Relaxed surfaces of NbV5Hg2 (P-4m2)

Miller indices refer to the conventional cell with roughly a = 5.0 Å, c = 5.0 Å. A slab's termination, or an adsorbate's site, needn't be the most stable one. Unless it was free, the lattice is the bulk crystal's, which may come from another functional.

A (001) slab (12 Hg, 6 Nb and 30 V atoms, net moment 6.2 μB), relaxed in r2SCAN with the first 16 atoms held:
48
Lattice="7.0642 0 0 0 7.2239 0 0 0 28.7515" pbc="T T F"
V 0.05 0.008 12.455
V 3.582 3.62 12.455
V 4.493 0.89 13.732
Hg 1.825 1.811 13.677
V 6.199 2.717 13.718
V 0.961 4.502 13.732
Hg 5.357 5.423 13.677
V 2.666 6.329 13.718
Nb 3.599 3.604 14.987
Nb 0.067 7.216 14.987
V 2.705 0.89 16.242
V 6.237 4.502 16.242
Hg 5.374 1.811 16.297
V 1 2.717 16.256
Hg 1.841 5.423 16.297
V 4.532 6.329 16.256
V 0.761 6.492 7.41
V 2.812 4.352 7.466
Hg 5.314 5.396 8.284
Hg 1.784 1.807 8.373
V 4.505 0.904 8.761
V 6.134 2.686 8.832
V 0.851 4.485 8.917
V 2.722 6.408 8.926
Nb 3.607 3.577 9.824
Nb 7.019 7.215 9.809
V 6.209 4.481 11.091
V 4.508 6.33 11.102
V 2.65 0.915 11.159
V 0.95 2.693 11.168
Hg 5.326 1.793 11.295
Hg 1.805 5.413 11.294
V 0.093 0.016 17.544
V 3.63 3.627 17.542
Hg 1.865 1.829 18.682
Hg 5.395 5.441 18.683
V 4.526 0.879 18.82
V 6.212 2.712 18.811
V 0.994 4.494 18.821
V 2.676 6.321 18.816
Nb 3.61 3.689 20.148
Nb 0.092 0.067 20.153
V 2.784 0.807 21.057
V 6.318 4.42 21.056
V 1.035 2.701 21.163
V 4.567 6.313 21.166
Hg 5.369 1.818 21.551
Hg 1.837 5.429 21.572

A (100) slab (12 Hg, 6 Nb and 30 V atoms, net moment 4.6 μB), relaxed in r2SCAN with the first 16 atoms held:
48
Lattice="7.137 0 0 -0.0182 7.1701 0 0 0 28.6791" pbc="T T F"
V 2.803 1 12.441
V 6.362 4.585 12.441
V 5.512 0.113 13.673
V 0.146 1.876 13.731
Hg 4.627 2.75 13.704
V 1.934 3.699 13.673
V 3.705 5.461 13.731
Hg 1.049 6.335 13.704
V 2.821 0.981 14.995
V 6.38 4.566 14.995
Nb 0.197 0.13 16.238
V 5.537 1.915 16.227
Hg 1.045 2.844 16.23
Nb 3.756 3.715 16.238
V 1.96 5.5 16.227
Hg 4.604 6.429 16.23
V 2.076 1.643 7.505
V 6.981 3.907 7.476
Hg 4.543 2.762 8.362
Hg 0.954 6.365 8.419
V 3.68 5.498 8.714
V 5.335 0.056 8.8
V 0.011 1.849 8.896
V 1.91 3.753 8.909
V 6.301 4.567 9.841
V 2.807 0.96 9.851
V 5.462 1.846 11.121
Nb 3.693 3.647 11.111
V 1.865 5.471 11.149
Nb 0.114 0.052 11.176
Hg 4.499 6.355 11.239
Hg 0.956 2.787 11.26
V 2.903 1.06 17.5
V 6.462 4.646 17.5
V 5.642 0.174 18.735
Hg 4.726 2.814 18.707
V 2.065 3.758 18.735
Hg 1.149 6.399 18.707
V 0.264 1.931 18.852
V 3.823 5.516 18.852
V 2.899 1.087 20.153
V 6.458 4.673 20.151
V 5.662 1.928 21.063
V 2.085 5.512 21.063
Nb 0.374 0.109 21.236
Nb 3.934 3.694 21.237
Hg 1.141 2.917 21.439
Hg 4.7 6.502 21.44

A (102) slab (10 Hg, 5 Nb and 25 V atoms, net moment 3 μB), relaxed in r2SCAN with the first 14 atoms held:
40
Lattice="5.0519 0 0 0.2493 11.2785 0 0 0 25.5248" pbc="T T F"
V 2.618 3.924 10.818
Hg 2.684 8.439 11.331
V 2.504 1.687 11.926
Hg 5.028 0.583 12.543
V 5.093 3.384 12.503
V 1.337 6.229 12.487
V 3.891 6.183 12.526
Nb 5.206 9.014 12.508
V 2.754 10.69 13.086
Hg 2.571 3.926 13.599
V 2.64 8.453 14.194
V 1.224 1.716 14.755
Nb 5.093 4.501 14.776
V 5.229 10.15 14.771
Hg 5.239 9.412 7.78
V 2.719 10.63 7.808
Nb 0.326 6.596 7.994
V 5.027 0.892 8.104
V 1.176 4.023 8.164
V 3.814 4.094 8.202
V 2.717 8.296 8.575
Hg 2.514 1.766 8.943
V 2.594 6.158 9.63
V 1.432 10.701 10.118
V 4.02 10.696 10.121
Nb 5.044 2.261 10.241
V 5.218 7.881 10.176
Hg 5.134 5.126 10.385
Hg 5.166 7.328 14.743
V 3.797 1.679 14.87
V 2.647 6.193 15.315
Hg 2.707 10.678 15.894
V 2.515 3.998 16.39
Nb 4.98 0.065 16.932
V 3.943 8.435 16.924
V 1.261 8.578 16.875
V 4.931 5.804 17.08
Hg 5.05 2.96 17.237
V 2.53 1.719 17.332
Hg 2.372 6.392 18.177

A (210) slab (20 Hg, 10 Nb and 50 V atoms, net moment 10.8 μB), relaxed in r2SCAN with the first 22 atoms held:
80
Lattice="5.0648 0 0 -0.0468 22.7939 0 0 0 25.9737" pbc="T T F"
V 3.813 6.911 11.268
V 3.79 18.308 11.268
Hg 3.79 0.07 11.867
Hg 3.767 11.467 11.867
V 3.839 4.648 12.451
V 3.816 16.045 12.451
V 1.295 0.679 12.974
Hg 1.345 3.504 12.986
V 1.298 6.338 13.025
Nb 0.023 9.215 12.991
V 2.556 9.2 12.986
V 1.272 12.076 12.974
Hg 1.322 14.901 12.986
V 1.275 17.735 13.025
Nb 0 20.612 12.991
V 2.532 20.597 12.986
V 3.837 2.383 13.506
V 3.813 13.78 13.506
Hg 3.79 6.938 14.106
Hg 3.767 18.335 14.106
V 3.863 0.119 14.69
V 3.839 11.516 14.69
Hg 3.648 20.559 7.327
Hg 1.291 1.003 8.333
V 3.776 2.197 8.289
Hg 1.311 12.382 8.323
V 3.794 13.59 8.291
Nb 0.025 18.372 8.511
V 1.24 3.968 8.606
Nb 4.951 7.111 8.597
V 1.48 9.631 8.584
V 1.266 15.373 8.605
V 1.157 21.044 8.561
V 2.424 6.885 8.713
V 2.502 18.266 8.724
V 3.849 11.308 9.104
V 3.78 22.727 9.114
Hg 3.781 4.675 9.51
Hg 3.804 16.05 9.532
V 3.812 9.155 10.195
V 3.801 20.56 10.279
Nb 0.029 2.341 10.661
V 2.598 2.321 10.688
V 1.269 5.219 10.706
Nb 0.038 13.724 10.66
V 2.604 13.714 10.693
V 1.293 16.603 10.713
Hg 1.3 8.03 10.844
V 1.272 10.822 10.796
Hg 1.279 19.425 10.814
V 1.235 22.226 10.819
Hg 1.318 21.761 15.13
V 1.285 7.567 15.19
Hg 1.344 10.365 15.163
V 1.263 18.974 15.224
V 1.276 1.786 15.265
Nb 0.032 4.658 15.323
V 2.609 4.668 15.273
V 1.261 13.206 15.259
Nb 0.035 16.074 15.334
V 2.597 16.089 15.259
V 3.836 9.261 15.675
V 3.789 20.686 15.778
Hg 3.763 13.745 16.424
Hg 3.791 2.302 16.456
V 3.834 7.083 16.87
V 3.837 18.481 16.88
Nb 4.943 22.634 17.339
V 2.399 0.12 17.352
V 1.27 3.065 17.372
V 1.196 8.769 17.445
Nb 0.05 11.441 17.388
V 2.46 11.528 17.354
V 1.247 14.446 17.384
V 1.413 20.196 17.415
Hg 1.306 5.999 17.643
V 3.789 4.784 17.684
V 3.803 16.194 17.676
Hg 1.313 17.41 17.672
Hg 3.656 9.253 18.642
